Relaxed structures: In0.625Ga0.375As/In0.625Al0.125Ga0.25As0.0625P0.9375 on In0.625Al0.375As(001)

Each layer is strained to the substrate's lattice, and an alloy is one quasirandom cell.

Bulk In0.625Al0.125Ga0.25As0.0625P0.9375, strained in its (001) plane (2 Al, 1 As, 4 Ga, 10 In and 15 P atoms), relaxed in r2SCAN+rVV10:
32
Lattice="8.3835 0 0 0 8.3835 0 0 0 11.0312" pbc="T T T"
Al 4.23 0.03 0.639
In 8.347 0.036 0.635
Ga 4.27 4.155 0.612
In 8.304 4.156 0.603
P 2.199 -0.001 1.915
As 2.191 4.195 1.927
P 6.184 0.11 2.033
P 6.187 4.083 2.044
In 2.124 2.054 3.418
Ga 6.243 2.091 3.388
In 2.128 6.333 3.429
In 6.25 6.292 3.399
P 8.258 2.09 4.715
P 4.306 2.089 4.775
P 8.374 6.295 4.836
P 4.197 6.294 4.898
In 4.235 0.041 6.28
In 8.334 0.041 6.264
In 4.229 4.151 6.268
In 8.342 4.152 6.251
P 2.102 0.113 7.673
P 2.102 4.078 7.669
P 6.276 -0.001 7.793
P 6.278 4.192 7.786
Ga 2.131 2.098 9
Ga 6.263 2.092 9.01
In 2.14 6.284 9.016
Al 6.262 6.291 9.021
P 0.001 2.089 10.17
P 4.204 2.089 10.331
P 8.274 6.295 10.267
P 4.321 6.292 10.433

A superlattice of the two layers (3 Al, 26 As, 13 Ga, 32 In and 22 P atoms), relaxed in r2SCAN:
96
Lattice="8.3835 0 0 0 8.3835 0 0 0 34.3199" pbc="T T T"
In 8.356 0.025 0.695
Ga 4.21 4.172 0.699
In 8.375 4.173 0.675
In 4.215 0.02 0.773
As 2.202 4.165 2.124
As 6.19 4.19 2.134
As 2.073 0.019 2.26
As 6.31 0.002 2.295
In 2.133 6.243 3.738
In 6.257 6.236 3.748
In 2.133 2.137 3.782
In 6.256 2.147 3.752
As 8.366 2.207 5.271
As 8.376 6.176 5.255
As 4.216 2.095 5.376
As 4.206 6.287 5.36
Ga 4.221 4.195 6.698
Ga 8.349 4.195 6.687
Ga 4.227 8.38 6.715
In 8.339 8.38 6.694
As 2.089 4.192 7.946
As 2.195 0 8.058
As 6.286 4.194 8.11
As 6.181 8.382 8.225
In 2.122 2.137 9.536
Ga 6.253 2.137 9.537
In 2.121 6.246 9.534
Ga 6.253 6.247 9.535
As 8.283 2.1 10.928
As 8.282 6.284 10.922
As 4.286 2.213 11.018
As 4.287 6.171 11.01
In 4.224 8.38 12.43
Ga 4.237 4.197 12.472
In 8.349 4.196 12.492
In 8.348 8.38 12.482
As 2.218 4.207 13.886
As 6.173 4.196 13.964
As 2.122 8.369 13.97
As 6.259 8.38 14.027
In 2.178 2.121 15.479
In 6.218 2.108 15.528
In 2.183 6.263 15.533
In 6.221 6.275 15.54
As 0.015 2.109 16.929
As 0 6.276 16.974
As 4.188 2.086 17.173
As 4.216 6.292 17.22
In 8.371 0.022 18.482
Ga 4.25 4.167 18.523
In 8.323 4.172 18.49
Al 4.205 0.019 18.557
As 2.183 4.194 19.846
P 2.185 8.382 19.826
P 6.201 0.095 19.889
P 6.193 4.096 19.913
Ga 6.248 2.087 21.243
In 2.116 2.053 21.318
In 2.122 6.333 21.33
In 6.255 6.295 21.28
P 4.317 2.087 22.639
P 8.247 2.089 22.588
P 8.368 6.294 22.719
P 4.203 6.294 22.774
In 4.241 0.043 24.144
In 8.328 0.042 24.129
In 4.236 4.147 24.132
In 8.336 4.149 24.118
P 2.102 0.114 25.52
P 2.101 4.078 25.522
P 6.281 4.191 25.65
P 6.278 8.382 25.65
Ga 2.128 2.095 26.841
Ga 6.268 2.088 26.859
In 2.135 6.288 26.863
Al 6.267 6.294 26.87
P 0.001 2.08 28.017
P 8.273 6.305 28.119
P 4.205 2.086 28.155
P 4.321 6.296 28.261
Ga 4.274 4.152 29.447
Al 4.23 0.035 29.49
In 8.343 0.04 29.53
In 8.3 4.154 29.46
As 2.199 4.193 30.746
P 2.22 0.004 30.775
P 6.156 0.119 30.907
P 6.176 4.076 30.88
In 2.162 6.315 32.249
In 6.222 6.277 32.228
In 2.151 2.074 32.251
Ga 6.216 2.109 32.254
P 8.276 2.091 33.507
P 8.38 6.3 33.586
P 4.287 2.178 33.684
P 4.197 6.203 33.766
